Relaxed structures: P6/mmm NbAu2(10-10) on P63/mmc Ru(0001)

1 cell of NbAu2(10-10) on 2 of Ru(0001), with [0001] along [11-20]; the film is strained by +0.5% and −1.3% in the plane and +0.4% along its normal. The learned potential PET-MAD placed the film on the substrate, for up to three pairs of terminations. DFT then relaxed up to 6 Å on each side of the interface, with the rest of the substrate held and the rest of the film rigid, and the same atoms of each slab alone.

The interface (6 Au, 3 Nb and 12 Ru atoms), relaxed in r2SCAN+rVV10:
21
Lattice="2.6992 0 0 0 4.6751 0 0 0 38.4" pbc="T T F"
Ru 0.001 1.557 7.677
Ru 1.35 3.895 7.677
Ru 1.35 0.779 9.729
Ru 0 3.117 9.729
Ru 2.699 1.557 11.88
Ru 1.349 3.895 11.88
Ru 1.349 0.788 14.013
Ru 2.698 3.085 14.03
Ru 1.348 3.948 16.087
Ru 2.698 1.527 16.202
Ru 2.698 3.169 18.129
Ru 1.349 0.914 18.419
Nb 1.344 3.525 20.321
Au 2.693 1.178 21.273
Au 2.693 3.521 22.844
Nb 1.343 1.19 24.077
Au 2.692 3.529 25.508
Au 2.692 1.193 26.795
Nb 1.346 3.534 28.194
Au 2.695 1.192 29.477
Au 0.002 3.53 30.837

The strained slab of P6/mmm NbAu2(10-10) alone (6 Au and 3 Nb atoms), relaxed in r2SCAN+rVV10:
9
Lattice="2.6992 0 0 0 4.6751 0 0 0 24" pbc="T T F"
Nb 1.336 3.588 6.74
Au 2.686 1.251 7.634
Au 2.686 3.588 9.219
Nb 1.336 1.25 10.488
Au 2.686 3.587 11.893
Au 2.685 1.251 13.18
Nb 1.339 3.592 14.579
Au 2.689 1.249 15.862
Au 2.695 3.588 17.222

The interface (6 Au, 3 Nb and 12 Ru atoms), relaxed in r2SCAN+rVV10:
21
Lattice="2.6992 0 0 0 4.6751 0 0 0 38.4" pbc="T T F"
Ru 0.001 1.557 7.579
Ru 1.35 3.895 7.579
Ru 1.35 0.779 9.632
Ru 0 3.117 9.632
Ru 2.699 1.557 11.783
Ru 1.349 3.895 11.783
Ru 1.349 0.75 13.934
Ru 2.698 3.116 13.935
Ru 2.698 1.574 16.024
Ru 1.348 3.84 16.095
Ru 1.349 0.746 17.987
Ru 2.698 3.075 18.316
Au 2.698 0.776 20.258
Nb 1.347 3.117 21.339
Au 2.693 0.784 22.891
Au 2.692 3.121 24.16
Nb 1.343 0.781 25.521
Au 2.693 3.117 26.86
Au 2.695 0.779 28.175
Nb 1.343 3.118 29.537
Au 2.696 0.777 30.897

The strained slab of P6/mmm NbAu2(10-10) alone (6 Au and 3 Nb atoms), relaxed in r2SCAN+rVV10:
9
Lattice="2.6992 0 0 0 4.6751 0 0 0 24" pbc="T T F"
Au 2.683 0.749 6.605
Nb 1.332 3.09 7.936
Au 2.68 0.754 9.324
Au 2.681 3.091 10.65
Nb 1.33 0.754 12.003
Au 2.68 3.09 13.342
Au 2.682 0.752 14.657
Nb 1.331 3.09 16.019
Au 2.684 0.749 17.379
